Relaxed surfaces of Nb2O5 (Cmcm)

Miller indices refer to the conventional cell with roughly a = 3.8 Å, b = 10.1 Å, c = 10.4 Å. A slab's termination, or an adsorbate's site, needn't be the most stable one. Unless it was free, the lattice is the bulk crystal's, which may come from another functional.

A (023) slab (12 Nb and 30 O atoms), relaxed in r2SCAN with the first 14 atoms held:
42
Lattice="3.7986 0 0 1.8993 18.1992 0 0 0 22.8971" pbc="T T F"
O 1.899 6.463 10.244
O 1.899 9.248 10.42
O 3.799 12.2 10.712
O 3.799 4.448 10.811
Nb 1.899 4.622 11.353
Nb 3.799 13.843 11.439
O 1.899 14.412 11.419
Nb 1.899 7.703 11.544
O 3.799 16.111 11.478
Nb 1.899 16.68 11.458
O 3.799 7.877 12.086
O 3.799 0.124 12.185
O 1.899 3.076 12.477
O 1.899 5.861 12.653
O 3.799 2.37 7.426
O 3.799 5.257 7.676
O 1.899 8.174 7.7
O 1.899 0.282 8.139
O 3.799 10.267 8.313
O 1.899 12.002 8.348
Nb 3.799 0.769 8.471
Nb 1.899 9.608 8.579
Nb 3.799 3.87 8.651
Nb 3.799 12.373 8.831
O 3.799 14.118 8.969
O 1.899 3.85 9.323
O 1.899 17.135 9.776
O 3.799 1.69 9.945
O 3.799 10.634 12.953
O 3.799 13.389 13.121
O 1.899 8.474 13.574
O 1.899 16.405 13.928
Nb 1.899 18.15 14.066
Nb 3.799 8.455 14.246
Nb 1.899 2.717 14.318
Nb 3.799 11.556 14.426
O 1.899 0.322 14.549
O 3.799 2.057 14.584
O 1.899 12.043 14.758
O 1.899 4.15 15.197
O 3.799 7.068 15.221
O 3.799 9.954 15.471

A (023) slab (12 Nb and 30 O atoms), relaxed in r2SCAN with the first 25 atoms held:
42
Lattice="3.7986 0 0 1.8993 18.1992 0 0 0 22.8971" pbc="T T F"
O 3.799 2.37 6.176
O 3.799 5.257 6.426
O 1.899 8.174 6.45
O 1.899 0.282 6.889
O 3.799 10.267 7.063
O 1.899 12.002 7.098
Nb 3.799 0.769 7.221
Nb 1.899 9.608 7.329
Nb 3.799 3.87 7.401
Nb 3.799 12.373 7.581
O 3.799 14.118 7.719
O 1.899 3.85 8.073
O 1.899 17.135 8.526
O 3.799 1.69 8.695
O 1.899 6.463 8.994
O 1.899 9.248 9.17
O 3.799 12.2 9.462
O 3.799 4.448 9.561
Nb 1.899 4.622 10.103
Nb 3.799 13.843 10.189
O 1.899 14.412 10.169
O 3.799 16.111 10.228
Nb 1.899 16.68 10.208
Nb 1.899 7.703 10.294
O 3.799 7.877 10.836
O 3.799 0.233 11.067
O 1.899 3.155 11.406
O 1.899 5.881 11.39
O 3.799 10.634 11.706
O 3.799 13.385 11.867
O 1.899 8.475 12.323
O 1.899 16.346 12.551
Nb 1.899 18.083 12.89
Nb 3.799 8.45 12.994
Nb 1.899 2.662 13.205
Nb 3.799 11.55 13.183
O 1.899 0.225 13.416
O 3.799 1.988 13.426
O 1.899 12.041 13.512
O 3.799 7.06 13.963
O 1.899 4.038 14.175
O 3.799 9.95 14.224

A (023) slab with CO added as an adsorbate (1 C, 24 Nb and 61 O atoms), relaxed in r2SCAN with the first 50 atoms held:
86
Lattice="7.5972 0 0 1.8993 18.1992 0 0 0 22.8971" pbc="T T F"
O 3.799 2.37 6.176
O 7.597 2.37 6.176
O 3.799 5.257 6.426
O 7.597 5.257 6.426
O 1.899 8.174 6.45
O 5.698 8.174 6.45
O 1.899 0.282 6.889
O 5.698 0.282 6.889
O 3.799 10.267 7.063
O 7.597 10.267 7.063
O 1.899 12.002 7.098
O 5.698 12.002 7.098
Nb 3.799 0.769 7.221
Nb 7.597 0.769 7.221
Nb 1.899 9.608 7.329
Nb 5.698 9.608 7.329
Nb 3.799 3.87 7.401
Nb 7.597 3.87 7.401
Nb 3.799 12.373 7.581
Nb 7.597 12.373 7.581
O 3.799 14.118 7.719
O 7.597 14.118 7.719
O 1.899 3.85 8.073
O 5.698 3.85 8.073
O 1.899 17.135 8.526
O 5.698 17.135 8.526
O 3.799 1.69 8.695
O 7.597 1.69 8.695
O 1.899 6.463 8.994
O 5.698 6.463 8.994
O 1.899 9.248 9.17
O 5.698 9.248 9.17
O 3.799 12.2 9.462
O 7.597 12.2 9.462
O 3.799 4.448 9.561
O 7.597 4.448 9.561
Nb 1.899 4.622 10.103
Nb 5.698 4.622 10.103
Nb 3.799 13.843 10.189
Nb 7.597 13.843 10.189
O 1.899 14.412 10.169
O 5.698 14.412 10.169
O 3.799 16.111 10.228
O 7.597 16.111 10.228
Nb 1.899 16.68 10.208
Nb 5.698 16.68 10.208
Nb 1.899 7.703 10.294
Nb 5.698 7.703 10.294
O 3.799 7.877 10.836
O 7.597 7.877 10.836
O 3.8 0.226 11.07
O 7.597 0.169 11.14
O 1.887 3.148 11.395
O 5.71 3.147 11.393
O 1.901 5.881 11.39
O 5.696 5.881 11.39
O 3.799 10.631 11.699
O 7.597 10.632 11.7
O 3.799 13.382 11.868
O 7.597 13.383 11.868
O 1.899 8.476 12.325
O 5.698 8.475 12.325
O 5.697 16.32 12.538
O 1.899 16.263 12.589
Nb 5.698 18.057 12.891
Nb 3.799 8.447 12.994
Nb 7.597 8.448 12.994
Nb 1.899 17.982 12.992
Nb 1.889 2.611 13.179
Nb 5.708 2.613 13.179
Nb 3.799 11.55 13.173
Nb 7.597 11.55 13.174
O 1.917 0.186 13.443
O 5.679 0.185 13.443
O 7.597 1.924 13.409
O 3.799 1.963 13.39
O 1.899 12.041 13.51
O 5.698 12.04 13.51
O 3.798 7.06 13.969
O 7.597 7.062 13.969
O 1.878 3.965 14.181
O 5.719 3.968 14.177
O 3.799 9.951 14.219
O 7.597 9.952 14.22
C 1.891 17.289 15.446
O 1.879 16.897 16.495

A (023) slab with CO added as an adsorbate (1 C, 24 Nb and 61 O atoms), relaxed in r2SCAN with the first 50 atoms held:
86
Lattice="7.5972 0 0 1.8993 18.1992 0 0 0 22.8971" pbc="T T F"
O 3.799 2.37 6.176
O 7.597 2.37 6.176
O 3.799 5.257 6.426
O 7.597 5.257 6.426
O 1.899 8.174 6.45
O 5.698 8.174 6.45
O 1.899 0.282 6.889
O 5.698 0.282 6.889
O 3.799 10.267 7.063
O 7.597 10.267 7.063
O 1.899 12.002 7.098
O 5.698 12.002 7.098
Nb 3.799 0.769 7.221
Nb 7.597 0.769 7.221
Nb 1.899 9.608 7.329
Nb 5.698 9.608 7.329
Nb 3.799 3.87 7.401
Nb 7.597 3.87 7.401
Nb 3.799 12.373 7.581
Nb 7.597 12.373 7.581
O 3.799 14.118 7.719
O 7.597 14.118 7.719
O 1.899 3.85 8.073
O 5.698 3.85 8.073
O 1.899 17.135 8.526
O 5.698 17.135 8.526
O 3.799 1.69 8.695
O 7.597 1.69 8.695
O 1.899 6.463 8.994
O 5.698 6.463 8.994
O 1.899 9.248 9.17
O 5.698 9.248 9.17
O 3.799 12.2 9.462
O 7.597 12.2 9.462
O 3.799 4.448 9.561
O 7.597 4.448 9.561
Nb 1.899 4.622 10.103
Nb 5.698 4.622 10.103
Nb 3.799 13.843 10.189
Nb 7.597 13.843 10.189
O 1.899 14.412 10.169
O 5.698 14.412 10.169
O 3.799 16.111 10.228
O 7.597 16.111 10.228
Nb 1.899 16.68 10.208
Nb 5.698 16.68 10.208
Nb 1.899 7.703 10.294
Nb 5.698 7.703 10.294
O 3.799 7.877 10.836
O 7.597 7.877 10.836
O 3.804 0.266 10.984
O 1.779 3.181 11.426
O 5.821 3.18 11.426
O 1.917 5.885 11.387
O 5.68 5.885 11.387
O 1.901 17.96 11.552
O 7.595 10.626 11.691
O 3.796 10.684 11.758
O 3.789 13.423 11.874
O 7.608 13.398 11.868
O 1.902 8.489 12.317
O 5.695 8.489 12.317
O 5.691 16.486 12.577
Nb 3.8 0.044 12.842
Nb 7.597 8.442 12.987
Nb 3.799 8.492 12.992
Nb 7.597 11.532 13.177
Nb 1.897 2.809 13.256
Nb 5.704 2.81 13.255
Nb 3.793 11.587 13.252
O 3.801 2.225 13.352
Nb 7.599 0.075 13.458
O 1.99 0.473 13.455
O 5.611 0.467 13.458
O 1.872 12.044 13.508
O 5.726 12.048 13.508
O 7.599 2.107 13.75
O 7.597 7.041 13.941
O 3.798 7.1 13.957
O 1.925 4.235 14.149
O 5.677 4.238 14.146
O 7.597 9.932 14.22
O 3.798 9.974 14.258
O 1.911 16.94 14.517
C 3.964 13.63 15.002
O 4.216 14.551 15.594

A (023) slab with CO added as an adsorbate (1 C, 24 Nb and 61 O atoms), relaxed in r2SCAN with the first 50 atoms held:
86
Lattice="7.5972 0 0 1.8993 18.1992 0 0 0 22.8971" pbc="T T F"
O 3.799 2.37 6.176
O 7.597 2.37 6.176
O 3.799 5.257 6.426
O 7.597 5.257 6.426
O 1.899 8.174 6.45
O 5.698 8.174 6.45
O 1.899 0.282 6.889
O 5.698 0.282 6.889
O 3.799 10.267 7.063
O 7.597 10.267 7.063
O 1.899 12.002 7.098
O 5.698 12.002 7.098
Nb 3.799 0.769 7.221
Nb 7.597 0.769 7.221
Nb 1.899 9.608 7.329
Nb 5.698 9.608 7.329
Nb 3.799 3.87 7.401
Nb 7.597 3.87 7.401
Nb 3.799 12.373 7.581
Nb 7.597 12.373 7.581
O 3.799 14.118 7.719
O 7.597 14.118 7.719
O 1.899 3.85 8.073
O 5.698 3.85 8.073
O 1.899 17.135 8.526
O 5.698 17.135 8.526
O 3.799 1.69 8.695
O 7.597 1.69 8.695
O 1.899 6.463 8.994
O 5.698 6.463 8.994
O 1.899 9.248 9.17
O 5.698 9.248 9.17
O 3.799 12.2 9.462
O 7.597 12.2 9.462
O 3.799 4.448 9.561
O 7.597 4.448 9.561
Nb 1.899 4.622 10.103
Nb 5.698 4.622 10.103
Nb 3.799 13.843 10.189
Nb 7.597 13.843 10.189
O 1.899 14.412 10.169
O 5.698 14.412 10.169
O 3.799 16.111 10.228
O 7.597 16.111 10.228
Nb 1.899 16.68 10.208
Nb 5.698 16.68 10.208
Nb 1.899 7.703 10.294
Nb 5.698 7.703 10.294
O 3.799 7.877 10.836
O 7.597 7.877 10.836
O 3.869 0.303 10.925
O 7.579 0.313 10.905
O 5.68 3.179 11.383
O 1.881 3.402 11.419
O 5.682 5.895 11.399
O 2.118 5.987 11.687
O 3.849 10.497 11.797
O 7.458 10.63 11.762
O 3.794 13.266 11.921
O 7.585 13.336 11.919
O 1.893 8.691 12.267
O 5.636 8.431 12.472
O 1.995 16.57 12.561
O 5.66 16.557 12.591
Nb 0.046 0.142 12.736
Nb 3.844 0.125 12.758
Nb 3.768 8.764 12.827
C 2.618 5.871 12.925
Nb 7.599 8.578 12.992
O 1.942 0.603 13.225
Nb 5.744 2.846 13.218
Nb 3.777 11.714 13.159
Nb 7.542 11.663 13.164
O 5.75 0.472 13.267
O 7.64 2.246 13.344
O 3.327 6.803 13.391
O 3.86 2.195 13.459
Nb 1.962 2.816 13.633
O 2.39 4.828 13.591
O 1.908 12.003 13.562
O 5.635 12.04 13.644
O 7.834 7.133 13.877
O 5.732 4.313 14.07
O 3.757 9.916 14.232
O 7.594 9.999 14.241
O 1.828 2.82 15.322

A (023) slab (24 Nb and 60 O atoms), relaxed in HSE06+D4 with the first 50 atoms held:
84
Lattice="7.5972 0 0 1.8993 18.1992 0 0 0 22.8971" pbc="T T F"
O 3.799 2.37 6.176
O 7.597 2.37 6.176
O 3.799 5.257 6.426
O 7.597 5.257 6.426
O 1.899 8.174 6.45
O 5.698 8.174 6.45
O 1.899 0.282 6.889
O 5.698 0.282 6.889
O 3.799 10.267 7.063
O 7.597 10.267 7.063
O 1.899 12.002 7.098
O 5.698 12.002 7.098
Nb 3.799 0.769 7.221
Nb 7.597 0.769 7.221
Nb 1.899 9.608 7.329
Nb 5.698 9.608 7.329
Nb 3.799 3.87 7.401
Nb 7.597 3.87 7.401
Nb 3.799 12.373 7.581
Nb 7.597 12.373 7.581
O 3.799 14.118 7.719
O 7.597 14.118 7.719
O 1.899 3.85 8.073
O 5.698 3.85 8.073
O 1.899 17.135 8.526
O 5.698 17.135 8.526
O 3.799 1.69 8.695
O 7.597 1.69 8.695
O 1.899 6.463 8.994
O 5.698 6.463 8.994
O 1.899 9.248 9.17
O 5.698 9.248 9.17
O 3.799 12.2 9.462
O 7.597 12.2 9.462
O 3.799 4.448 9.561
O 7.597 4.448 9.561
Nb 1.899 4.622 10.103
Nb 5.698 4.622 10.103
Nb 3.799 13.843 10.189
Nb 7.597 13.843 10.189
O 1.899 14.412 10.169
O 5.698 14.412 10.169
O 3.799 16.111 10.228
O 7.597 16.111 10.228
Nb 1.899 16.68 10.208
Nb 5.698 16.68 10.208
Nb 1.899 7.703 10.294
Nb 5.698 7.703 10.294
O 3.799 7.877 10.836
O 7.597 7.877 10.836
O 3.799 0.228 11.043
O 7.597 0.228 11.043
O 1.899 3.17 11.401
O 5.698 3.17 11.401
O 1.899 5.879 11.368
O 5.698 5.879 11.368
O 3.8 10.628 11.67
O 7.598 10.628 11.67
O 3.798 13.381 11.848
O 7.597 13.381 11.848
O 1.899 8.46 12.299
O 5.698 8.46 12.299
O 1.899 16.377 12.539
O 5.698 16.377 12.539
Nb 1.899 18.105 12.853
Nb 5.698 18.105 12.853
Nb 3.798 8.437 12.961
Nb 7.597 8.437 12.961
Nb 3.8 11.528 13.135
Nb 7.598 11.528 13.135
Nb 1.899 2.654 13.179
Nb 5.698 2.654 13.179
O 1.899 0.253 13.36
O 5.698 0.253 13.36
O 3.799 1.986 13.38
O 7.597 1.986 13.38
O 1.899 12.006 13.448
O 5.698 12.006 13.448
O 3.799 7.062 13.926
O 7.597 7.062 13.926
O 1.899 3.994 14.174
O 5.698 3.994 14.174
O 3.798 9.938 14.169
O 7.597 9.938 14.169
